Relaxed surfaces of TaNb6Au (Pm-3)

Miller indices refer to the conventional cell with roughly a = 5.2 Å. A slab's termination, or an adsorbate's site, needn't be the most stable one. Unless it was free, the lattice is the bulk crystal's, which may come from another functional.

A (100) slab (3 Au, 18 Nb and 3 Ta atoms), relaxed in r2SCAN with the first 8 atoms held:
24
Lattice="5.2498 0 0 0 5.2498 0 0 0 29.3233" pbc="T T F"
Nb 0 2.625 12.7
Ta 0 0 13.999
Nb 2.625 1.299 13.999
Nb 2.625 3.951 13.999
Nb 0 2.625 15.297
Nb 1.299 0 16.623
Nb 3.951 0 16.623
Au 2.625 2.625 16.623
Nb 0 2.625 7.563
Ta 0 0 8.671
Nb 2.625 1.328 8.848
Nb 2.625 3.921 8.848
Nb 0 2.625 10.011
Nb 1.3 0 11.368
Nb 3.949 0 11.368
Au 2.625 2.625 11.419
Nb 0 2.625 17.929
Ta 0 0 19.236
Nb 2.625 1.292 19.204
Nb 2.625 3.958 19.204
Nb 0 2.625 20.617
Nb 1.349 0 21.671
Nb 3.901 0 21.671
Au 2.625 2.625 21.723

A (210) slab (10 Au, 60 Nb and 10 Ta atoms), relaxed in r2SCAN:
80
Lattice="10.4997 0 0 0 11.739 0 0 0 26.639" pbc="T T F"
Ta 0 0.007 7.646
Nb 0 4.833 8.301
Nb 5.25 4.795 8.301
Nb 2.427 0.494 8.603
Nb 8.073 0.494 8.603
Au 2.611 3.517 8.693
Au 7.889 3.517 8.693
Nb 2.635 6.445 8.69
Nb 7.865 6.445 8.69
Nb 1.326 9.432 8.778
Nb 9.174 9.432 8.778
Nb 3.881 9.461 8.773
Nb 6.619 9.461 8.773
Nb 0 2.386 9.246
Nb 5.25 2.434 9.241
Ta 5.25 7.125 9.698
Ta 0 7.068 9.756
Nb 5.25 0.046 10.243
Nb 0 0.038 10.456
Nb 2.603 1.708 10.971
Nb 7.897 1.708 10.971
Nb 1.279 4.706 10.977
Nb 3.963 4.732 10.958
Nb 6.536 4.732 10.958
Nb 9.22 4.706 10.977
Nb 2.635 7.624 10.958
Nb 7.864 7.624 10.958
Au 2.606 10.567 11.043
Au 7.894 10.567 11.043
Nb 5.25 9.434 11.52
Nb 0 9.372 11.618
Ta 5.25 2.36 12.054
Ta 0 2.352 12.169
Nb 5.25 7.057 12.733
Nb 0 7.058 12.766
Nb 3.958 0.007 13.285
Nb 6.541 0.007 13.285
Nb 2.626 2.948 13.324
Nb 7.873 2.948 13.324
Au 2.625 5.869 13.319
Au 7.875 5.869 13.319
Nb 2.624 8.79 13.315
Nb 7.876 8.79 13.315
Nb 1.292 11.732 13.354
Nb 9.208 11.732 13.354
Nb 0 4.682 13.906
Nb 5.25 4.681 13.873
Ta 5.25 9.387 14.47
Ta 0 9.379 14.585
Nb 5.25 2.367 15.021
Nb 0 2.305 15.119
Au 2.644 1.172 15.596
Au 7.856 1.172 15.596
Nb 2.614 4.115 15.681
Nb 7.885 4.115 15.681
Nb 1.286 7.007 15.681
Nb 3.97 7.033 15.662
Nb 6.529 7.033 15.662
Nb 9.213 7.007 15.681
Nb 2.647 10.031 15.668
Nb 7.852 10.031 15.668
Nb 5.25 11.701 16.183
Nb 0 11.693 16.396
Ta 0 4.614 16.941
Ta 5.25 4.671 16.883
Nb 0 9.305 17.398
Nb 5.25 9.353 17.393
Nb 1.369 2.278 17.866
Nb 3.924 2.307 17.861
Nb 6.575 2.307 17.861
Nb 9.131 2.278 17.866
Nb 2.615 5.294 17.949
Nb 7.885 5.294 17.949
Au 2.639 8.222 17.946
Au 7.861 8.222 17.946
Nb 2.823 11.245 18.036
Nb 7.677 11.245 18.036
Nb 0 6.944 18.338
Nb 5.25 6.906 18.338
Ta 5.25 11.732 18.993

A (201) slab (10 Au, 60 Nb and 10 Ta atoms), relaxed in r2SCAN:
80
Lattice="5.2498 0 0 0 23.478 0 0 0 26.639" pbc="T T F"
Au 2.625 1.302 7.638
Nb 2.625 8.274 8.205
Nb 2.625 20 8.206
Ta 0 9.431 8.633
Ta 0 21.192 8.609
Nb 0 0.719 8.67
Nb 0 6.695 8.713
Nb 0 12.488 8.698
Nb 0 18.471 8.714
Nb 1.265 3.538 8.828
Nb 3.984 3.538 8.828
Nb 1.276 15.232 8.86
Nb 3.974 15.232 8.86
Nb 2.625 10.463 9.224
Nb 2.625 22.206 9.223
Au 2.625 5.885 9.718
Au 2.625 17.617 9.709
Nb 2.625 12.909 10.264
Nb 2.625 1.144 10.4
Nb 0 11.175 10.886
Nb 0 22.9 10.92
Nb 0 5.339 10.955
Nb 1.295 8.226 10.976
Nb 3.955 8.226 10.976
Nb 0 17.077 10.951
Nb 1.293 19.97 10.974
Nb 3.957 19.97 10.974
Ta 0 2.354 11.059
Ta 0 14.092 11.068
Nb 2.625 3.524 11.595
Nb 2.625 15.266 11.592
Au 2.625 10.574 12.133
Au 2.625 22.289 12.143
Nb 2.625 5.909 12.718
Nb 2.625 17.66 12.709
Nb 1.316 1.176 13.327
Nb 3.933 1.176 13.327
Ta 0 7.043 13.319
Nb 0 9.958 13.268
Nb 1.316 12.911 13.312
Nb 3.933 12.911 13.312
Ta 0 18.782 13.319
Nb 0 21.691 13.279
Nb 0 4.129 13.371
Nb 0 15.873 13.36
Nb 2.625 8.178 13.921
Nb 2.625 19.904 13.93
Au 2.625 3.513 14.506
Au 2.625 15.275 14.496
Nb 2.625 10.563 15.044
Nb 2.625 22.299 15.047
Ta 0 11.733 15.58
Ta 0 23.473 15.571
Nb 1.295 5.861 15.663
Nb 3.955 5.861 15.663
Nb 0 8.748 15.684
Nb 0 14.665 15.719
Nb 1.293 17.595 15.665
Nb 3.957 17.595 15.665
Nb 0 20.488 15.688
Nb 0 2.912 15.753
Nb 2.625 12.943 16.239
Nb 2.625 1.178 16.375
Au 2.625 8.202 16.921
Au 2.625 19.948 16.93
Nb 2.625 3.624 17.415
Nb 2.625 15.359 17.416
Nb 1.265 10.549 17.811
Nb 3.984 10.549 17.811
Nb 1.276 22.333 17.779
Nb 3.974 22.333 17.779
Nb 0 1.599 17.941
Nb 0 7.392 17.926
Nb 0 19.094 17.925
Ta 0 4.655 18.006
Nb 0 13.368 17.969
Ta 0 16.373 18.03
Nb 2.625 5.812 18.434
Nb 2.625 17.565 18.433
Au 2.625 12.785 19.001

A (111) slab (8 Au, 48 Nb and 8 Ta atoms), relaxed in r2SCAN:
64
Lattice="7.4244 0 0 0 12.8594 0 0 0 27.024" pbc="T T F"
Ta 0.003 0.011 7.785
Nb 3.046 0.493 8.388
Nb 5.527 2.364 8.4
Nb 2.643 3.483 8.404
Nb 6.771 6.977 8.407
Nb 1.659 8.838 8.401
Nb 6.355 10.002 8.401
Au 7.412 4.312 9.007
Au 3.724 10.696 9.026
Nb 5.601 0.034 9.721
Nb 0.934 1.571 9.721
Nb 4.56 4.801 9.678
Nb 1.88 6.521 9.699
Nb 4.708 7.972 9.693
Nb 0.88 11.271 9.73
Ta 3.714 2.155 10.549
Ta 0 8.563 10.596
Nb 6.465 2.692 11.245
Nb 1.865 4.294 11.193
Nb 6.493 5.896 11.2
Nb 2.78 9.096 11.186
Nb 5.574 10.675 11.235
Nb 2.806 12.35 11.232
Au 3.71 6.429 11.987
Au 0.005 12.858 12.023
Nb 4.662 3.773 12.742
Nb 4.658 0.504 12.756
Nb 1.825 2.151 12.759
Nb 0.932 6.941 12.763
Nb 5.539 8.574 12.76
Nb 0.95 10.203 12.782
Ta 0.008 4.297 13.512
Ta 3.705 10.706 13.512
Nb 2.762 4.8 14.242
Nb 6.479 1.639 14.268
Nb 5.598 6.429 14.264
Nb 2.78 8.062 14.261
Nb 6.474 11.229 14.282
Nb 1.887 12.851 14.265
Au 3.707 2.145 15.001
Au 0.003 8.574 15.037
Nb 0.907 2.652 15.792
Nb 5.562 4.328 15.789
Nb 0.932 5.907 15.838
Nb 4.643 9.106 15.824
Nb 1.847 10.708 15.831
Nb 4.671 12.311 15.779
Ta 3.712 6.44 16.428
Ta 7.423 12.848 16.475
Nb 2.778 0.572 17.303
Nb 5.535 2.109 17.303
Nb 2.832 3.731 17.294
Nb 6.429 7.031 17.331
Nb 1.832 8.481 17.325
Nb 6.577 10.202 17.346
Au 7.412 4.307 17.998
Au 3.725 10.69 18.017
Nb 0.666 1.65 18.636
Nb 4.781 5.001 18.623
Nb 2.053 6.164 18.623
Nb 4.366 8.025 18.617
Nb 1.069 11.52 18.62
Nb 5.61 12.639 18.624
Ta 3.709 2.132 19.239

A (110) slab (3 Au, 18 Nb and 3 Ta atoms), relaxed in r2SCAN with the first 8 atoms held:
24
Lattice="5.2498 0 0 0 7.4244 0 0 0 25.1183" pbc="T T F"
Nb 0 4.65 11.162
Nb 2.625 6.506 11.182
Ta 0 0 12.1
Au 2.625 3.712 12.1
Nb 2.625 0.918 13.018
Nb 0 2.774 13.038
Nb 1.299 5.568 13.956
Nb 3.951 5.568 13.956
Nb 0 1.33 7.72
Nb 2.625 2.836 7.655
Ta 0 3.818 8.397
Au 2.625 0.119 8.489
Nb 2.625 4.648 9.313
Nb 0 6.631 9.335
Nb 1.288 1.902 10.286
Nb 3.962 1.902 10.286
Nb 2.625 2.841 14.835
Nb 0 0.93 14.899
Ta 0 3.777 15.885
Au 2.625 7.379 15.851
Nb 0 6.412 16.613
Nb 2.625 4.646 16.707
Nb 1.408 1.928 17.412
Nb 3.842 1.928 17.412

A (211) slab (5 Au, 30 Nb and 5 Ta atoms), relaxed in r2SCAN:
40
Lattice="7.4244 0 0 0 9.093 0 0 0 24.5558" pbc="T T F"
Nb 1.061 2.439 7.72
Nb 6.262 6.791 7.671
Ta 3.758 5.949 8.018
Au 3.765 1.484 8.127
Nb 5.681 3.679 8.067
Nb 1.902 8.083 8.062
Nb 6.626 0.759 8.579
Nb 0.813 5.319 8.625
Nb 4.653 8.332 9.547
Nb 2.789 3.838 9.588
Nb 1.818 0.693 10.066
Nb 5.563 5.293 10.14
Ta 0.018 3.035 10.171
Au 7.394 7.549 10.208
Nb 2.79 6.837 10.635
Nb 4.702 2.273 10.69
Nb 6.483 0.743 11.736
Nb 0.946 5.3 11.759
Ta 3.712 0 12.278
Nb 1.897 2.258 12.251
Au 3.712 4.546 12.278
Nb 5.527 6.835 12.305
Nb 6.478 3.793 12.797
Nb 0.942 8.35 12.82
Nb 4.635 2.256 13.921
Nb 2.723 6.82 13.866
Au 0.03 1.544 14.348
Nb 1.862 3.8 14.415
Ta 7.407 6.058 14.385
Nb 5.607 8.4 14.49
Nb 2.772 0.761 15.009
Nb 4.635 5.255 14.968
Nb 6.611 3.773 15.931
Nb 0.799 8.334 15.976
Au 3.659 7.609 16.429
Nb 5.522 1.01 16.494
Ta 3.666 3.144 16.538
Nb 1.743 5.414 16.489
Nb 6.364 6.653 16.836
Nb 1.162 2.302 16.885

A (321) slab (8 Au, 48 Nb and 8 Ta atoms), relaxed in r2SCAN:
64
Lattice="9.093 0 0 3.031 11.3409 0 0 0 25.4157" pbc="T T F"
Nb 3.602 1.44 7.723
Nb 8.479 9.953 7.835
Au 1.429 3.224 7.938
Nb 0.871 0.319 8.036
Ta 5.966 3.459 7.953
Nb 2.471 5.843 8.008
Nb 8.16 5.008 8.161
Nb 6.9 7.865 8.215
Nb 3.665 8.584 8.855
Nb 5.34 6.025 8.993
Nb 9.882 7.557 9.143
Ta 6.002 10.416 9.126
Au 10.687 10.54 9.19
Nb 8.351 2.013 9.251
Nb 5.248 1.014 9.533
Nb 3.806 3.85 9.559
Nb 2.269 1.76 10.297
Nb 9.79 4.679 10.252
Nb 8.35 9.291 10.536
Nb 6.828 3.622 10.575
Ta 3.024 6.479 10.622
Au 7.589 6.488 10.655
Nb 5.309 8.309 10.939
Nb 3.83 11.144 10.979
Nb 6.816 0.603 11.616
Nb 11.354 9.1 11.626
Au 4.557 2.429 12.003
Ta 9.093 2.408 12.033
Nb 5.304 5.259 12.031
Nb 6.831 10.926 12.011
Nb 2.265 4.236 12.357
Nb 9.869 7.098 12.356
Nb 8.317 5.053 13.059
Nb 6.828 7.915 13.059
Nb 2.262 1.225 13.405
Nb 3.789 6.892 13.384
Au 4.536 9.722 13.412
Ta 9.093 9.743 13.383
Nb 8.338 0.208 13.8
Nb 6.832 3.051 13.79
Nb 5.263 1.007 14.436
Nb 3.784 3.842 14.477
Ta 6.069 5.672 14.794
Au 10.596 5.663 14.761
Nb 11.358 8.529 14.841
Nb 9.836 2.86 14.88
Nb 6.824 10.391 15.119
Nb 8.396 7.472 15.164
Nb 5.287 8.301 15.857
Nb 3.845 11.137 15.883
Au 7.499 1.611 16.226
Nb 9.835 10.138 16.165
Ta 3.091 1.735 16.289
Nb 8.304 4.594 16.273
Nb 3.753 6.126 16.423
Nb 5.428 3.567 16.561
Nb 2.193 4.286 17.201
Nb 10.026 7.143 17.255
Nb 5.191 0.491 17.379
Nb 6.621 6.308 17.408
Ta 3.127 8.692 17.463
Au 7.664 8.927 17.478
Nb 0.614 2.198 17.58
Nb 5.491 10.711 17.693

A (312) slab (8 Au, 48 Nb and 8 Ta atoms), relaxed in r2SCAN:
64
Lattice="9.093 0 0 -3.031 11.3409 0 0 0 25.4451" pbc="T T F"
Nb 5.045 9.645 7.681
Nb 0.953 1.339 7.824
Ta 2.928 7.998 7.834
Nb 3.842 5.533 7.965
Au -1.563 8.015 8.034
Nb 2.405 10.876 8.026
Nb 0.718 6.127 8.196
Nb -0.684 3.391 8.327
Nb 5.154 2.709 8.826
Nb 6.817 5.336 8.937
Au 7.545 0.861 9.148
Ta 3.127 0.827 9.189
Nb 2.218 3.696 9.161
Nb 0.813 9.294 9.222
Nb 5.279 7.444 9.605
Nb -2.369 10.373 9.562
Nb 2.245 6.673 10.258
Nb 3.788 9.503 10.298
Nb 0.79 2.054 10.641
Ta -0.022 4.842 10.646
Au 4.504 4.848 10.664
Nb -0.682 7.684 10.659
Nb 6.776 3.021 10.949
Nb 5.279 0.236 10.96
Nb -0.75 10.72 11.643
Nb 3.782 2.228 11.665
Nb 8.306 0.376 12
Nb 6.808 6.076 12.021
Au 1.54 8.941 12.034
Ta 6.096 8.906 11.998
Nb 2.264 4.248 12.379
Nb 3.818 7.1 12.376
Nb -0.787 3.431 13.069
Nb 0.767 6.283 13.067
Au 1.491 1.59 13.411
Ta 6.028 1.624 13.447
Nb 5.316 4.455 13.424
Nb 3.818 10.155 13.445
Nb -0.751 8.303 13.78
Nb 0.75 11.152 13.802
Nb 5.348 7.51 14.496
Nb -2.248 10.295 14.485
Nb 3.713 2.846 14.786
Au -1.473 5.683 14.781
Ta 3.053 5.689 14.799
Nb 2.24 8.477 14.804
Nb 8.336 1.028 15.147
Nb 0.786 3.858 15.187
Nb 6.845 3.087 15.841
Nb 5.4 0.158 15.884
Nb 2.218 1.237 16.223
Nb 0.813 6.835 16.284
Ta -0.096 9.704 16.257
Au 4.579 9.67 16.297
Nb 5.307 5.195 16.508
Nb 6.97 7.822 16.619
Nb 3.715 7.14 17.118
Nb 2.313 4.404 17.249
Au 4.594 2.516 17.412
Nb -2.405 10.996 17.419
Nb -0.811 4.998 17.48
Ta 0.103 2.533 17.611
Nb 2.078 9.192 17.621
Nb 7.079 0.886 17.764

A (221) slab (12 Au, 72 Nb and 12 Ta atoms), relaxed in r2SCAN:
96
Lattice="11.739 0 0 -4.6956 14.0868 0 0 0 25.3997" pbc="T T F"
Au 1.134 0.308 7.733
Nb 8.151 5.975 7.707
Nb 5.699 12.931 7.65
Nb 8.115 0.559 8.158
Nb 5.777 7.586 8.177
Nb -0.304 4.505 8.419
Nb -2.688 11.623 8.385
Nb 5.63 4.646 8.455
Ta 2.31 4.812 8.49
Nb 3.258 11.668 8.46
Ta -0.085 11.866 8.485
Nb 10.472 1.573 8.869
Nb 8.146 8.598 8.881
Nb 3.599 0.348 9.196
Nb 8.339 3.843 9.17
Nb 1.164 7.323 9.22
Nb 5.974 10.852 9.177
Au 5.911 1.989 9.261
Au 3.548 8.988 9.262
Nb 1.122 2.372 9.714
Nb -1.217 9.394 9.713
Nb -1.688 6.301 9.924
Nb 1.768 13.242 10.028
Nb 4.121 6.183 10.05
Nb -4.055 13.215 10.12
Ta 7.099 6.265 10.221
Ta 4.746 13.323 10.194
Nb 3.49 3.154 10.496
Nb 1.125 10.194 10.481
Nb 8.224 1.778 10.911
Nb 5.879 8.808 10.917
Au -1.156 3.551 11.014
Nb 1.155 5.333 10.955
Au -3.485 10.543 11.007
Nb -1.189 12.377 10.956
Nb 5.892 3.908 11.387
Nb 3.539 10.95 11.361
Ta 2.354 0.816 11.801
Nb 5.264 0.767 11.817
Nb 11.188 0.789 11.826
Ta -0.003 7.849 11.812
Nb 2.906 7.819 11.818
Nb 8.847 7.818 11.823
Nb 8.226 4.653 12.276
Nb 5.871 11.695 12.264
Nb 1.21 3.333 12.691
Au 3.515 5.088 12.709
Nb 5.831 6.842 12.713
Nb -1.135 10.376 12.687
Au 1.18 12.129 12.69
Nb 3.486 13.884 12.709
Nb -1.176 5.522 13.136
Nb -3.53 12.564 13.123
Ta 7.037 2.315 13.598
Nb 9.943 2.342 13.574
Nb 4.127 2.364 13.583
Nb 1.79 9.398 13.582
Ta 4.699 9.368 13.588
Nb 7.587 9.399 13.577
Nb 1.156 6.267 14.039
Nb -1.197 13.309 14.012
Nb 5.884 4.84 14.444
Au 8.181 6.674 14.393
Nb 3.541 11.884 14.445
Au 5.852 13.666 14.385
Nb 1.167 1.352 14.489
Nb -1.184 8.409 14.483
Nb 3.57 7.023 14.919
Nb 1.205 14.063 14.904
Ta -0.05 3.894 15.205
Ta -2.403 10.952 15.179
Nb 8.75 4.002 15.28
Nb 0.575 11.034 15.35
Nb 2.928 3.976 15.372
Nb 6.383 10.916 15.476
Nb 8.269 0.759 15.686
Nb 5.913 7.823 15.687
Au 3.48 1.142 16.139
Au 1.148 8.229 16.138
Nb 5.792 2.783 16.204
Nb -1.278 6.365 16.223
Nb 3.531 9.894 16.18
Nb -3.644 13.375 16.23
Nb 10.658 1.558 16.531
Nb 8.289 8.619 16.519
Ta 4.781 5.351 16.915
Nb 1.438 5.549 16.94
Ta 2.386 12.405 16.91
Nb -0.935 12.571 16.944
Nb 7.383 5.594 17.014
Nb 5 12.712 16.981
Nb 1.276 2.571 17.242
Nb -1.082 9.631 17.222
Au 8.257 2.822 17.667
Nb -1.003 4.286 17.75
Nb -3.456 11.242 17.693
